Relaxed structures: P6422 TaSi2(10-10) on Fm-3m Al(100)

5 cells of TaSi2(10-10) on 20 of Al(100), with [2-42-3] along [03-5]; the film is strained by +1.2% and +0.1% in the plane and −0.1% along its normal. The learned potential PET-MAD placed the film on the substrate, for up to three pairs of terminations. DFT then relaxed up to 6 Å on each side of the interface, with the rest of the substrate held and the rest of the film rigid, and the same atoms of each slab alone.

The interface (120 Al, 90 Si and 45 Ta atoms), relaxed in r2SCAN+rVV10:
255
Lattice="2.8127 11.2508 0 -14.0635 0 0 0 0 36" pbc="T T F"
Al -12.659 1.403 6.506
Al -9.847 1.403 6.506
Al -7.034 1.403 6.506
Al -4.221 1.403 6.506
Al -1.409 1.403 6.506
Al -12.659 4.216 6.506
Al -9.847 4.216 6.506
Al -7.034 4.216 6.506
Al -4.221 4.216 6.506
Al -1.409 4.216 6.506
Al -9.847 7.028 6.506
Al -7.034 7.028 6.506
Al -4.221 7.028 6.506
Al -1.409 7.028 6.506
Al 1.404 7.028 6.506
Al -9.847 9.841 6.506
Al -7.034 9.841 6.506
Al -4.221 9.841 6.506
Al -1.409 9.841 6.506
Al 1.404 9.841 6.506
Al -11.253 2.811 8.536
Al -8.441 2.811 8.536
Al -5.628 2.811 8.536
Al -2.815 2.811 8.536
Al -0.002 2.811 8.536
Al -11.253 5.624 8.536
Al -8.441 5.624 8.536
Al -5.628 5.624 8.536
Al -2.815 5.624 8.536
Al -0.002 5.624 8.536
Al -11.253 8.436 8.536
Al -8.441 8.436 8.536
Al -5.628 8.436 8.536
Al -2.815 8.436 8.536
Al -0.002 8.436 8.536
Al -8.441 11.249 8.536
Al -5.628 11.249 8.536
Al -2.815 11.249 8.536
Al -0.002 11.249 8.536
Al 2.81 11.249 8.536
Al -12.657 1.406 10.55
Al -9.845 1.406 10.55
Al -7.032 1.406 10.55
Al -4.219 1.406 10.55
Al -1.407 1.406 10.55
Al -12.657 4.219 10.55
Al -9.845 4.219 10.55
Al -7.032 4.219 10.55
Al -4.219 4.219 10.55
Al -1.407 4.219 10.55
Al -9.845 7.031 10.55
Al -7.032 7.031 10.55
Al -4.219 7.031 10.55
Al -1.407 7.031 10.55
Al 1.406 7.031 10.55
Al -9.845 9.844 10.55
Al -7.032 9.844 10.55
Al -4.219 9.844 10.55
Al -1.407 9.844 10.55
Al 1.406 9.844 10.55
Al -5.663 0.014 12.537
Al -2.819 0.03 12.52
Al -8.431 0.075 12.507
Al 0 2.811 12.541
Al -5.648 5.543 12.465
Al -2.769 5.597 12.5
Al -0.022 5.628 12.535
Al -2.856 8.411 12.538
Al -0.006 8.438 12.452
Al -11.203 8.485 12.537
Al -8.397 8.473 12.508
Al -14.044 0.021 12.566
Al -11.288 0.063 12.613
Al -11.213 2.802 12.627
Al -8.408 2.818 12.597
Al -2.852 2.851 12.583
Al -11.201 5.62 12.573
Al -8.399 5.631 12.597
Al -5.585 8.449 12.56
Al -5.652 2.825 12.678
Al 1.334 7.156 14.346
Al -1.419 9.767 14.322
Al -6.997 9.968 14.334
Al -4.215 6.657 14.358
Al -4.3 1.324 14.517
Al -1.451 1.55 14.524
Al -12.713 4.166 14.486
Al -6.887 7.04 14.505
Al -9.603 7.165 14.538
Al 1.391 9.925 14.518
Al -9.638 4.187 14.596
Al -1.44 4.343 14.643
Al -4.254 9.986 14.623
Al -12.715 1.421 14.712
Al -7.227 1.52 14.743
Al -1.465 7.101 14.681
Al -9.894 9.874 14.738
Al -6.819 4.336 14.81
Al -10.049 1.536 15.333
Al -4.013 3.844 15.46
Al -11.17 5.812 15.966
Al 0.196 5.834 16.443
Al -3.574 8.008 16.389
Al -7.887 8.616 16.386
Al -1.553 10.923 16.546
Al -0.435 0.154 16.642
Al -0.138 2.973 16.753
Al -5.174 5.838 16.798
Al 1.498 8.401 16.788
Al -6.333 10.729 16.788
Al -2.717 1.753 16.913
Al -11.536 3.396 16.859
Al -5.813 1.965 17.137
Al -8.438 3.263 17.054
Al -2.375 5.591 17.225
Al -7.712 6.095 17.188
Al -9.127 10.886 17.278
Al -10.117 7.79 17.45
Al -1.128 8.385 17.369
Al -3.936 10.333 17.477
Ta -10.233 1.492 18.304
Ta -4.071 3.739 18.326
Ta -5.749 8.226 18.281
Ta -11.959 5.968 18.434
Ta 0.423 10.473 18.37
Si -7.736 1.089 18.77
Si -12.759 1.863 18.756
Si -6.571 4.157 18.754
Si -11.131 10.053 18.821
Si -1.58 3.347 18.852
Si -9.473 5.544 18.877
Si -0.371 6.339 18.905
Si -3.26 7.817 18.919
Si -8.204 8.651 18.947
Si -2.011 10.913 19.029
Si -4.911 5.977 19.433
Si -6.579 10.498 19.442
Si -3.191 1.506 19.486
Si -11.099 3.704 19.45
Si 1.284 8.225 19.47
Ta -0.715 1.062 20.215
Ta -5.699 1.912 20.193
Ta -8.594 3.305 20.183
Ta 0.484 4.125 20.23
Ta -2.426 5.559 20.215
Ta -7.393 6.381 20.206
Ta -10.287 7.816 20.246
Ta -1.193 8.63 20.236
Ta -4.107 10.076 20.245
Ta -9.083 10.889 20.201
Si -10.243 1.473 21.027
Si -4.067 3.733 21.048
Si -5.75 8.225 21.02
Si -11.935 5.972 21.092
Si 0.453 10.483 21.065
Si -7.773 1.146 21.614
Si -12.708 1.809 21.617
Si -1.591 3.39 21.636
Si -6.534 4.068 21.613
Si -9.459 5.634 21.635
Si -0.341 6.301 21.643
Si -3.281 7.892 21.647
Si -8.209 8.558 21.649
Si -11.151 10.145 21.628
Si -2.025 10.807 21.672
Ta -3.212 1.482 22.33
Ta -11.088 3.72 22.325
Ta -4.908 5.977 22.321
Ta 1.285 8.228 22.33
Ta -6.586 10.48 22.317
Si -0.696 1.048 22.924
Si -5.726 1.911 22.927
Si -8.577 3.296 22.927
Si 0.463 4.153 22.932
Si -2.397 5.55 22.941
Si -7.415 6.403 22.931
Si -10.269 7.795 22.947
Si -1.22 8.656 22.948
Si -4.085 10.051 22.945
Si -9.097 10.909 22.931
Si -10.244 1.474 23.623
Si -4.059 3.729 23.628
Si -11.933 5.973 23.64
Si -5.745 8.224 23.625
Si 0.448 10.483 23.638
Ta -7.765 1.103 24.363
Ta -12.725 1.851 24.362
Ta -1.577 3.353 24.363
Ta -6.537 4.101 24.362
Ta -9.453 5.604 24.363
Ta -0.349 6.351 24.362
Ta -3.265 7.854 24.363
Ta -8.225 8.601 24.362
Ta -11.14 10.104 24.363
Ta -2.037 10.852 24.362
Si -3.21 1.475 25.127
Si -11.086 3.725 25.127
Si -4.898 5.976 25.127
Si 1.29 8.226 25.127
Si -6.586 10.476 25.127
Si -0.766 1.148 25.736
Si -5.657 1.808 25.733
Si -8.641 3.398 25.736
Si 0.531 4.059 25.733
Si -2.453 5.648 25.736
Si -7.344 6.309 25.733
Si -10.329 7.898 25.736
Si -1.156 8.559 25.733
Si -4.141 10.148 25.736
Si -9.032 10.809 25.733
Ta -10.245 1.476 26.393
Ta -4.057 3.726 26.393
Ta -11.933 5.976 26.393
Ta -5.745 8.226 26.393
Ta 0.443 10.477 26.393
Si -7.711 1.044 27.002
Si -12.776 1.909 27.001
Si -1.523 3.295 27.002
Si -6.588 4.159 27.001
Si -9.399 5.545 27.002
Si -0.4 6.409 27.001
Si -3.211 7.795 27.002
Si -8.276 8.659 27.001
Si -11.086 10.045 27.002
Si -2.088 10.909 27.001
Si -3.211 1.472 27.812
Si -11.087 3.722 27.812
Si -4.899 5.972 27.812
Si 1.289 8.222 27.812
Si -6.587 10.472 27.812
Ta -0.712 1.051 28.435
Ta -5.71 1.905 28.432
Ta -8.588 3.301 28.435
Ta 0.478 4.155 28.432
Ta -2.4 5.551 28.435
Ta -7.398 6.405 28.432
Ta -10.275 7.802 28.435
Ta -1.21 8.655 28.432
Ta -4.087 10.052 28.435
Ta -9.085 10.905 28.432
Si -10.241 1.473 29.164
Si -4.053 3.723 29.164
Si -11.928 5.973 29.164
Si -5.74 8.223 29.164
Si 0.448 10.473 29.164
Si -7.893 0.877 29.555
Si -12.585 2.086 29.555
Si -1.705 3.127 29.555
Si -6.397 4.337 29.555
Si -9.581 5.377 29.555
Si -0.21 6.587 29.555
Si -3.393 7.627 29.555
Si -8.085 8.837 29.555
Si -11.268 9.877 29.555
Si -1.897 11.087 29.555

The strained slab of P6422 TaSi2(10-10) alone (90 Si and 45 Ta atoms), relaxed in r2SCAN+rVV10:
135
Lattice="2.8127 11.2508 0 -14.0635 0 0 0 0 25.6" pbc="T T F"
Ta -10.211 1.534 7.235
Ta -4.023 3.785 7.235
Ta -11.899 6.035 7.235
Ta -5.71 8.285 7.235
Ta 0.477 10.535 7.235
Si -7.757 1.31 7.537
Si -12.665 1.759 7.537
Si -1.569 3.561 7.537
Si -6.477 4.01 7.537
Si -9.445 5.81 7.537
Si -0.289 6.259 7.537
Si -3.257 8.06 7.537
Si -8.165 8.51 7.537
Si -11.132 10.31 7.537
Si -1.976 10.76 7.537
Si -3.179 1.534 8.231
Si -11.054 3.785 8.231
Si -4.866 6.035 8.231
Si 1.321 8.285 8.231
Si -6.554 10.535 8.231
Ta -0.71 1.177 8.988
Ta -5.648 1.892 8.988
Ta -8.585 3.427 8.988
Ta 0.54 4.143 8.988
Ta -2.397 5.677 8.988
Ta -7.336 6.393 8.988
Ta -10.273 7.927 8.988
Ta -1.148 8.643 8.988
Ta -4.085 10.177 8.988
Ta -9.024 10.893 8.988
Si -10.211 1.534 9.828
Si -4.023 3.785 9.828
Si -11.898 6.035 9.828
Si -5.71 8.285 9.828
Si 0.478 10.535 9.828
Si -7.766 1.222 10.361
Si -12.656 1.847 10.36
Si -1.578 3.472 10.361
Si -6.468 4.098 10.36
Si -9.454 5.722 10.361
Si -0.28 6.348 10.36
Si -3.266 7.972 10.361
Si -8.155 8.598 10.36
Si -11.141 10.223 10.361
Si -1.967 10.848 10.36
Ta -3.179 1.534 11.079
Ta -11.055 3.784 11.079
Ta -4.866 6.035 11.079
Ta 1.321 8.285 11.079
Ta -6.554 10.535 11.079
Si -0.663 1.107 11.685
Si -5.695 1.962 11.685
Si -8.538 3.357 11.685
Si 0.493 4.212 11.685
Si -2.351 5.607 11.685
Si -7.383 6.462 11.685
Si -10.226 7.858 11.685
Si -1.195 8.712 11.685
Si -4.038 10.108 11.685
Si -9.07 10.962 11.685
Si -10.21 1.534 12.398
Si -4.023 3.784 12.398
Si -11.898 6.035 12.398
Si -5.71 8.285 12.398
Si 0.478 10.535 12.398
Ta -7.731 1.161 13.119
Ta -12.691 1.909 13.118
Ta -1.543 3.411 13.119
Ta -6.503 4.159 13.118
Ta -9.418 5.661 13.119
Ta -0.315 6.409 13.118
Ta -3.231 7.911 13.119
Ta -8.19 8.659 13.118
Ta -11.106 10.162 13.119
Ta -2.002 10.909 13.118
Si -3.176 1.533 13.884
Si -11.052 3.783 13.884
Si -4.864 6.033 13.884
Si 1.324 8.283 13.884
Si -6.551 10.534 13.884
Si -0.731 1.206 14.493
Si -5.622 1.866 14.489
Si -8.607 3.456 14.493
Si 0.566 4.116 14.489
Si -2.419 5.706 14.493
Si -7.31 6.366 14.489
Si -10.294 7.956 14.493
Si -1.122 8.617 14.489
Si -4.107 10.206 14.493
Si -8.998 10.867 14.489
Ta -10.211 1.534 15.15
Ta -4.023 3.784 15.15
Ta -11.898 6.034 15.15
Ta -5.71 8.284 15.15
Ta 0.477 10.534 15.15
Si -7.677 1.102 15.758
Si -12.742 1.966 15.758
Si -1.489 3.352 15.758
Si -6.554 4.216 15.758
Si -9.365 5.602 15.758
Si -0.366 6.467 15.758
Si -3.177 7.853 15.758
Si -8.241 8.717 15.758
Si -11.052 10.103 15.758
Si -2.053 10.967 15.758
Si -3.177 1.53 16.569
Si -11.053 3.78 16.569
Si -4.865 6.03 16.569
Si 1.323 8.28 16.569
Si -6.552 10.53 16.569
Ta -0.678 1.109 17.192
Ta -5.676 1.962 17.189
Ta -8.553 3.359 17.192
Ta 0.512 4.213 17.189
Ta -2.365 5.609 17.192
Ta -7.364 6.463 17.189
Ta -10.241 7.859 17.192
Ta -1.176 8.713 17.189
Ta -4.053 10.11 17.192
Ta -9.051 10.963 17.189
Si -10.206 1.531 17.921
Si -4.018 3.781 17.921
Si -11.894 6.031 17.921
Si -5.706 8.281 17.921
Si 0.482 10.531 17.921
Si -7.859 0.934 18.312
Si -12.551 2.144 18.312
Si -1.671 3.185 18.312
Si -6.363 4.394 18.312
Si -9.546 5.435 18.312
Si -0.175 6.644 18.312
Si -3.358 7.685 18.312
Si -8.051 8.895 18.312
Si -11.234 9.935 18.312
Si -1.863 11.145 18.312

The interface (120 Al, 90 Si and 45 Ta atoms), relaxed in r2SCAN+rVV10:
255
Lattice="2.8127 11.2508 0 -14.0635 0 0 0 0 38.4" pbc="T T F"
Al -12.659 1.403 7.631
Al -9.847 1.403 7.631
Al -7.034 1.403 7.631
Al -4.221 1.403 7.631
Al -1.409 1.403 7.631
Al -12.659 4.216 7.631
Al -9.847 4.216 7.631
Al -7.034 4.216 7.631
Al -4.221 4.216 7.631
Al -1.409 4.216 7.631
Al -9.847 7.028 7.631
Al -7.034 7.028 7.631
Al -4.221 7.028 7.631
Al -1.409 7.028 7.631
Al 1.404 7.028 7.631
Al -9.847 9.841 7.631
Al -7.034 9.841 7.631
Al -4.221 9.841 7.631
Al -1.409 9.841 7.631
Al 1.404 9.841 7.631
Al -11.253 2.811 9.661
Al -8.441 2.811 9.661
Al -5.628 2.811 9.661
Al -2.815 2.811 9.661
Al -0.002 2.811 9.661
Al -11.253 5.624 9.661
Al -8.441 5.624 9.661
Al -5.628 5.624 9.661
Al -2.815 5.624 9.661
Al -0.002 5.624 9.661
Al -11.253 8.436 9.661
Al -8.441 8.436 9.661
Al -5.628 8.436 9.661
Al -2.815 8.436 9.661
Al -0.002 8.436 9.661
Al -8.441 11.249 9.661
Al -5.628 11.249 9.661
Al -2.815 11.249 9.661
Al -0.002 11.249 9.661
Al 2.81 11.249 9.661
Al -12.657 1.406 11.675
Al -9.845 1.406 11.675
Al -7.032 1.406 11.675
Al -4.219 1.406 11.675
Al -1.407 1.406 11.675
Al -12.657 4.219 11.675
Al -9.845 4.219 11.675
Al -7.032 4.219 11.675
Al -4.219 4.219 11.675
Al -1.407 4.219 11.675
Al -9.845 7.031 11.675
Al -7.032 7.031 11.675
Al -4.219 7.031 11.675
Al -1.407 7.031 11.675
Al 1.406 7.031 11.675
Al -9.845 9.844 11.675
Al -7.032 9.844 11.675
Al -4.219 9.844 11.675
Al -1.407 9.844 11.675
Al 1.406 9.844 11.675
Al -8.443 2.807 13.637
Al -5.628 2.811 13.623
Al -2.805 2.821 13.64
Al -5.628 5.655 13.636
Al -2.812 11.224 13.637
Al -14.038 0.009 13.661
Al -11.258 0.001 13.656
Al -8.424 0.007 13.679
Al -11.261 2.813 13.681
Al 0.008 2.809 13.675
Al -11.278 5.62 13.657
Al -8.451 5.64 13.682
Al -2.83 5.622 13.676
Al 0.005 5.629 13.654
Al -11.255 8.438 13.672
Al -8.424 8.436 13.663
Al -5.627 8.443 13.68
Al -2.82 8.435 13.685
Al -0.017 8.444 13.662
Al 0.013 11.242 13.685
Al -6.961 1.406 15.629
Al -4.212 1.399 15.561
Al -9.892 4.239 15.647
Al -7.037 4.236 15.557
Al -4.299 4.209 15.618
Al -1.377 4.258 15.646
Al -12.634 1.438 15.727
Al -9.869 1.383 15.657
Al -1.349 1.382 15.657
Al -12.679 4.189 15.701
Al -9.826 7.019 15.671
Al -7.046 7.029 15.728
Al -1.461 7.014 15.661
Al -4.284 7.067 15.696
Al 1.384 7.09 15.661
Al -9.842 9.788 15.651
Al -4.169 9.818 15.703
Al -6.985 9.878 15.657
Al -1.403 9.85 15.724
Al 1.38 9.866 15.678
Al -8.373 2.842 17.305
Al -2.849 2.802 17.305
Al -11.335 5.664 17.478
Al -11.16 11.188 17.532
Al -5.493 0.138 17.594
Al -5.761 5.494 17.613
Al -0.031 8.44 17.568
Al -8.445 8.458 17.566
Al -8.353 11.185 17.622
Al -3.042 5.612 17.651
Al -0.095 5.693 17.654
Al -8.192 0.004 17.75
Al -2.771 8.361 17.794
Al -5.707 8.531 17.753
Al -0.005 2.85 17.865
Al -11.286 8.441 17.852
Al -2.774 0.064 18.04
Al -11.196 2.765 17.956
Al -8.495 5.611 18.053
Al -5.683 2.864 19.077
Si -4.912 7.009 19.551
Si -9.634 7.601 19.611
Si 1.115 9.372 19.606
Si -3.597 9.966 19.553
Si -9.686 0.428 19.652
Si -0.192 0.946 19.706
Si -3.209 2.512 19.654
Si -8.165 3.233 19.656
Si -11.183 4.798 19.717
Si -1.676 5.326 19.664
Si -8.221 9.642 20.047
Si -4.812 0.555 20.111
Si -6.537 5.188 20.123
Si -0.315 7.339 20.053
Si -12.712 2.873 20.164
Ta -2.378 0.274 20.929
Ta -7.305 0.981 20.897
Ta -4.051 4.755 20.902
Ta -8.974 5.463 20.934
Ta -11.902 7.058 20.909
Ta -2.79 7.692 20.856
Ta -5.745 9.297 20.852
Ta -10.697 9.935 20.901
Ta -10.273 2.553 20.961
Ta -1.087 3.187 20.962
Si -11.88 0.604 21.645
Si 0.527 5.134 21.641
Si -7.361 7.398 21.641
Si -1.177 9.595 21.642
Si -5.678 2.868 21.775
Si -9.417 0.311 22.312
Si -0.246 0.906 22.342
Si -3.22 2.554 22.337
Si -8.132 3.183 22.338
Si -11.108 4.834 22.348
Si -1.936 5.426 22.316
Si -4.912 7.073 22.283
Si -9.81 7.687 22.317
Si 1.271 9.305 22.316
Si -3.63 9.92 22.283
Ta -4.847 0.613 22.988
Ta -12.709 2.869 23.002
Ta -6.507 5.126 22.989
Ta -0.331 7.367 22.987
Ta -8.208 9.623 22.987
Si -2.34 0.194 23.632
Si -7.342 1.037 23.609
Si -10.214 2.445 23.635
Si -1.14 3.293 23.632
Si -4.011 4.702 23.609
Si -9.012 5.546 23.633
Si -11.895 6.957 23.614
Si -2.838 7.788 23.602
Si -5.702 9.203 23.6
Si -10.709 10.034 23.613
Si -11.865 0.615 24.269
Si -5.676 2.869 24.302
Si 0.512 5.122 24.27
Si -7.359 7.379 24.261
Si -1.18 9.612 24.261
Ta -9.385 0.246 25.031
Ta -0.281 0.994 25.03
Ta -3.197 2.496 25.031
Ta -8.156 3.244 25.03
Ta -11.072 4.746 25.031
Ta -1.968 5.494 25.03
Ta -4.884 6.996 25.031
Ta -9.844 7.744 25.03
Ta 1.304 9.246 25.031
Ta -3.656 9.994 25.03
Si -4.83 0.619 25.79
Si -12.706 2.869 25.79
Si -6.518 5.119 25.79
Si -0.33 7.369 25.79
Si -8.206 9.619 25.79
Si -2.366 0.309 26.425
Si -7.297 0.93 26.423
Si -10.241 2.56 26.425
Si -1.109 3.18 26.423
Si -4.053 4.81 26.425
Si -8.985 5.431 26.423
Si -11.929 7.06 26.425
Si -2.797 7.681 26.423
Si -5.741 9.31 26.425
Si -10.672 9.931 26.423
Ta -11.865 0.619 27.052
Ta -5.677 2.869 27.052
Ta 0.511 5.119 27.052
Ta -7.364 7.369 27.052
Ta -1.176 9.619 27.052
Si -9.369 0.212 27.759
Si -0.296 1.022 27.758
Si -3.181 2.462 27.759
Si -8.172 3.272 27.758
Si -11.057 4.712 27.759
Si -1.984 5.523 27.758
Si -4.869 6.962 27.759
Si -9.859 7.773 27.758
Si 1.319 9.212 27.759
Si -3.671 10.023 27.758
Si -4.832 0.618 28.301
Si -12.707 2.868 28.301
Si -6.519 5.118 28.301
Si -0.331 7.368 28.301
Si -8.207 9.618 28.301
Ta -2.372 0.249 29.125
Ta -7.292 0.988 29.121
Ta -10.248 2.499 29.125
Ta -1.104 3.238 29.121
Ta -4.06 4.749 29.125
Ta -8.98 5.488 29.121
Ta -11.936 6.999 29.125
Ta -2.792 7.738 29.121
Ta -5.748 9.249 29.125
Ta -10.667 9.989 29.121
Si -11.862 0.614 29.947
Si -5.674 2.864 29.947
Si 0.514 5.114 29.947
Si -7.361 7.365 29.947
Si -1.173 9.615 29.947
Si -0.361 1.06 30.547
Si -8.237 3.311 30.547
Si -2.049 5.561 30.547
Si -9.925 7.811 30.547
Si -3.737 10.061 30.547
Si -9.275 0.174 30.567
Si -3.087 2.424 30.567
Si -10.962 4.674 30.567
Si -4.774 6.924 30.567
Si 1.414 9.175 30.567
Ta -4.823 0.62 30.878
Ta -12.699 2.87 30.878
Ta -6.511 5.12 30.878
Ta -0.323 7.37 30.878
Ta -8.198 9.621 30.878

The strained slab of P6422 TaSi2(10-10) alone (90 Si and 45 Ta atoms), relaxed in r2SCAN+rVV10:
135
Lattice="2.8127 11.2508 0 -14.0635 0 0 0 0 25.6" pbc="T T F"
Si -9.658 0.308 7.197
Si -0.017 0.936 7.196
Si -3.47 2.559 7.197
Si -7.893 3.187 7.196
Si -11.345 4.809 7.197
Si -1.705 5.437 7.196
Si -5.157 7.059 7.197
Si -9.581 7.687 7.196
Si 1.031 9.309 7.197
Si -3.393 9.937 7.196
Si -4.838 0.622 7.707
Si -12.713 2.873 7.707
Si -6.525 5.123 7.707
Si -0.337 7.373 7.707
Si -8.213 9.623 7.707
Ta -2.351 0.313 8.372
Ta -7.324 0.932 8.372
Ta -10.227 2.563 8.372
Ta -1.136 3.182 8.372
Ta -4.039 4.814 8.372
Ta -9.011 5.432 8.372
Ta -11.915 7.064 8.372
Ta -2.823 7.682 8.372
Ta -5.727 9.314 8.372
Ta -10.699 9.932 8.372
Si -11.87 0.623 9.053
Si -5.682 2.873 9.053
Si 0.506 5.123 9.053
Si -7.369 7.373 9.053
Si -1.181 9.623 9.053
Si -9.425 0.315 9.769
Si -0.249 0.931 9.768
Si -3.237 2.565 9.769
Si -8.125 3.182 9.768
Si -11.113 4.815 9.769
Si -1.937 5.432 9.768
Si -4.925 7.065 9.769
Si -9.812 7.682 9.768
Si 1.263 9.315 9.769
Si -3.625 9.932 9.768
Ta -4.838 0.624 10.458
Ta -12.713 2.874 10.458
Ta -6.525 5.124 10.458
Ta -0.337 7.374 10.458
Ta -8.213 9.624 10.458
Si -2.342 0.202 11.062
Si -7.334 1.046 11.061
Si -10.217 2.452 11.062
Si -1.146 3.297 11.061
Si -4.029 4.702 11.062
Si -9.021 5.547 11.061
Si -11.905 6.952 11.062
Si -2.833 7.797 11.061
Si -5.717 9.203 11.062
Si -10.709 10.047 11.061
Si -11.87 0.624 11.729
Si -5.682 2.874 11.729
Si 0.506 5.124 11.729
Si -7.369 7.374 11.729
Si -1.182 9.624 11.729
Ta -9.39 0.251 12.487
Ta -0.286 0.999 12.486
Ta -3.202 2.501 12.487
Ta -8.162 3.249 12.486
Ta -11.078 4.751 12.487
Ta -1.974 5.499 12.486
Ta -4.89 7.001 12.487
Ta -9.849 7.749 12.486
Ta 1.298 9.252 12.487
Ta -3.662 9.999 12.486
Si -4.836 0.624 13.245
Si -12.711 2.874 13.245
Si -6.523 5.124 13.245
Si -0.335 7.374 13.245
Si -8.211 9.624 13.245
Si -2.371 0.315 13.881
Si -7.303 0.935 13.879
Si -10.247 2.565 13.881
Si -1.115 3.186 13.879
Si -4.059 4.815 13.881
Si -8.99 5.436 13.879
Si -11.934 7.065 13.881
Si -2.802 7.686 13.879
Si -5.746 9.315 13.881
Si -10.678 9.936 13.879
Ta -11.87 0.624 14.507
Ta -5.682 2.874 14.507
Ta 0.506 5.124 14.507
Ta -7.37 7.374 14.507
Ta -1.182 9.624 14.507
Si -9.374 0.217 15.214
Si -0.301 1.028 15.213
Si -3.187 2.467 15.214
Si -8.177 3.278 15.213
Si -11.062 4.717 15.214
Si -1.989 5.528 15.213
Si -4.874 6.967 15.214
Si -9.865 7.778 15.213
Si 1.314 9.217 15.214
Si -3.677 10.028 15.213
Si -4.837 0.623 15.757
Si -12.713 2.873 15.757
Si -6.525 5.123 15.757
Si -0.337 7.373 15.757
Si -8.212 9.623 15.757
Ta -2.378 0.254 16.58
Ta -7.298 0.993 16.577
Ta -10.253 2.504 16.58
Ta -1.11 3.243 16.577
Ta -4.066 4.754 16.58
Ta -8.985 5.493 16.577
Ta -11.941 7.005 16.58
Ta -2.797 7.744 16.577
Ta -5.753 9.255 16.58
Ta -10.673 9.994 16.577
Si -11.867 0.619 17.402
Si -5.679 2.869 17.402
Si 0.509 5.12 17.402
Si -7.367 7.37 17.402
Si -1.179 9.62 17.402
Si -9.28 0.179 18.022
Si -0.367 1.066 18.003
Si -3.092 2.429 18.022
Si -8.242 3.316 18.003
Si -10.968 4.679 18.022
Si -2.055 5.566 18.003
Si -4.78 6.929 18.022
Si -9.93 7.816 18.003
Si 1.408 9.18 18.022
Si -3.742 10.066 18.003
Ta -4.829 0.625 18.333
Ta -12.704 2.875 18.333
Ta -6.516 5.125 18.333
Ta -0.328 7.376 18.333
Ta -8.204 9.626 18.333
